Relaxed structures from a DFT study of Ni on Al's site in Al2O3 (R-3c)

They can include metastable forms and reference structures, such as a clean host or a free molecule. Learned potentials proposed many of the starting structures, and made any amorphous part.

A periodic cell (Al75NiO114, charge -1, net moment 2 μB), relaxed in r2SCAN:
190
Lattice="4.7594 10.9914 -4.332 7.1392 -9.6175 -4.332 -11.8986 -1.3739 -4.332" pbc="T T T"
O -0.734 -1.486 -11.907
O 1.649 0.111 -11.915
O -0.922 1.376 -11.915
Al 0 0 -11.073
Al 0.002 -2.748 -10.587
Al -2.379 1.375 -10.589
Al 2.379 1.374 -10.597
O 3.105 -2.861 -9.752
O 0.729 -1.264 -9.751
O 5.489 -1.262 -9.751
O -1.458 -0.001 -9.751
O 3.302 -0.001 -9.756
O 0.728 1.262 -9.756
O 5.489 1.263 -9.751
O -1.651 2.863 -9.752
O 3.108 2.86 -9.756
O 0.92 4.122 -9.751
O -1.653 -5.383 -9.744
O -3.84 -4.113 -9.738
O 0.92 -4.125 -9.746
O -1.649 -2.858 -9.745
O -4.024 -1.261 -9.75
O -4.025 1.264 -9.747
O -3.838 4.122 -9.748
O -1.653 5.387 -9.746
Al -4.764 -5.489 -8.899
Al -0.002 -5.499 -8.907
Al -2.378 -1.372 -8.902
Al 2.379 -1.371 -8.908
Al 7.136 -1.373 -8.902
Al -4.759 2.746 -8.905
Al 0.002 2.746 -8.908
Al 4.756 2.746 -8.908
Al -2.382 6.873 -8.907
Al -4.757 -8.238 -8.427
Al -2.378 -4.123 -8.422
Al 2.378 -4.122 -8.424
Al -4.764 -0.007 -8.418
Al 0.005 0.004 -8.42
Al 4.753 0.002 -8.42
Al 9.518 0.002 -8.422
Al -2.38 4.123 -8.424
Al 2.38 4.115 -8.42
Al -4.766 8.243 -8.427
O -0.922 -9.619 -7.583
O -3.108 -8.354 -7.583
O -5.492 -6.758 -7.575
O -0.728 -6.76 -7.583
O -3.301 -5.492 -7.575
O 1.459 -5.497 -7.582
O -5.489 -4.237 -7.578
O -0.727 -4.234 -7.581
O 4.025 -4.233 -7.581
O -3.1 -2.639 -7.577
O 1.647 -2.642 -7.585
O 6.409 -2.635 -7.58
O -5.646 -1.396 -7.582
O -0.92 -1.373 -7.582
O 3.841 -1.392 -7.606
O 8.594 -1.365 -7.577
O -3.107 -0.113 -7.58
O 1.654 -0.116 -7.596
O 6.407 -0.11 -7.582
O -5.474 1.491 -7.578
O -0.747 1.49 -7.606
O 4.032 1.49 -7.596
O 8.789 1.487 -7.581
O 1.452 2.747 -7.596
O 6.223 2.748 -7.585
O -3.299 2.752 -7.581
O -5.489 4.012 -7.582
O -0.733 4.016 -7.585
O 4.043 4.023 -7.606
O 8.79 4.012 -7.582
O -7.866 5.608 -7.578
O -3.111 5.606 -7.582
O 1.65 5.604 -7.582
O -5.681 6.866 -7.575
O -0.924 6.868 -7.581
O -3.111 8.131 -7.583
Al -7.141 -6.868 -6.74
Al -2.38 -6.87 -6.741
Al 2.381 -6.87 -6.74
Al -4.751 -2.752 -6.739
Al 0 -2.748 -6.736
Al 4.758 -2.746 -6.74
Al 9.517 -2.738 -6.739
Al -7.137 1.372 -6.745
Al -2.378 1.373 -6.74
Al 2.379 1.374 -6.691
Al 7.138 1.374 -6.736
Al -4.761 5.494 -6.74
Al -0.001 5.495 -6.736
Al 4.757 5.494 -6.74
Al -2.381 9.617 -6.741
Al 2.378 -9.616 -6.255
Al -4.761 -5.498 -6.255
Al 0 -5.498 -6.257
Al 4.76 -5.493 -6.258
Al -7.128 -1.363 -6.261
Al -2.374 -1.372 -6.25
Al 2.379 -1.379 -6.266
Al 7.134 -1.37 -6.25
Al -4.758 2.746 -6.258
Al -0.005 2.75 -6.266
Al -9.535 2.753 -6.261
Al 4.763 2.75 -6.266
Al -2.382 6.87 -6.257
Al 2.379 6.863 -6.25
Al 7.136 6.868 -6.258
O 3.149 0.069 -5.486
O 0.864 1.359 -5.486
O 3.124 2.693 -5.486
O 3.111 -8.133 -5.414
O 0.924 -6.872 -5.42
O 5.677 -6.867 -5.414
O -1.652 -5.607 -5.419
O 3.109 -5.608 -5.416
O 7.858 -5.592 -5.389
O -8.791 -4.015 -5.414
O -4.031 -4.014 -5.413
O 0.727 -4.017 -5.415
O 5.486 -4.008 -5.414
O -1.461 -2.755 -5.418
O 3.299 -2.757 -5.421
O -6.215 -2.748 -5.412
O -8.79 -1.49 -5.415
O -4.023 -1.488 -5.406
O 0.726 -1.496 -5.42
O 5.488 -1.484 -5.413
O -6.393 0.112 -5.389
O -1.65 0.111 -5.413
O -8.594 1.376 -5.416
O -3.836 1.374 -5.414
O 5.691 1.377 -5.42
O -6.406 2.638 -5.414
O -1.658 2.643 -5.421
O -4.032 4.233 -5.416
O 0.721 4.24 -5.42
O 5.497 4.235 -5.421
O -1.463 5.5 -5.415
O 3.3 5.495 -5.413
O 0.724 6.763 -5.418
O 5.487 6.756 -5.414
O 3.101 8.349 -5.406
O 0.919 9.619 -5.413
Al 4.763 -8.244 -4.575
Al -2.38 -4.125 -4.57
Al 2.377 -4.122 -4.573
Al -9.519 0 -4.591
Al -4.752 0 -4.567
Al 0.03 0.013 -4.568
Al 4.732 0.019 -4.568
Al -2.38 4.124 -4.573
Al 2.376 4.089 -4.568
Al 4.755 8.236 -4.567
Al 2.38 -6.871 -4.092
Al -4.762 -2.749 -4.09
Al -0.005 -2.741 -4.086
Al 4.757 -2.74 -4.093
Al -7.136 1.369 -4.095
Al -2.372 1.371 -4.093
Ni 2.379 1.374 -4.072
Al 0.008 5.496 -4.086
Al 4.753 5.49 -4.093
O 3.839 -4.122 -3.25
O -3.11 2.858 -3.25
O 1.652 -5.389 -3.249
O -0.924 -4.123 -3.248
O -3.116 -2.867 -3.245
O 1.648 -2.875 -3.246
O -5.486 -1.266 -3.243
O -0.767 -1.283 -3.25
O 4.028 -1.269 -3.249
O 1.381 -0.095 -3.213
O -3.305 0.002 -3.246
O 4.15 1.244 -3.213
O -5.487 1.265 -3.243
O -0.734 1.267 -3.249
O 1.606 2.972 -3.213
O -0.935 4.132 -3.246
O 3.843 4.123 -3.249
O 1.651 5.426 -3.25
Al -2.388 -1.38 -2.407
Al 2.376 -1.375 -2.413
Al 0 2.751 -2.413
Al 0.003 -0.016 -1.929
O 0.913 -1.39 -1.057
O -1.652 -0.114 -1.08
O 0.725 1.487 -1.084
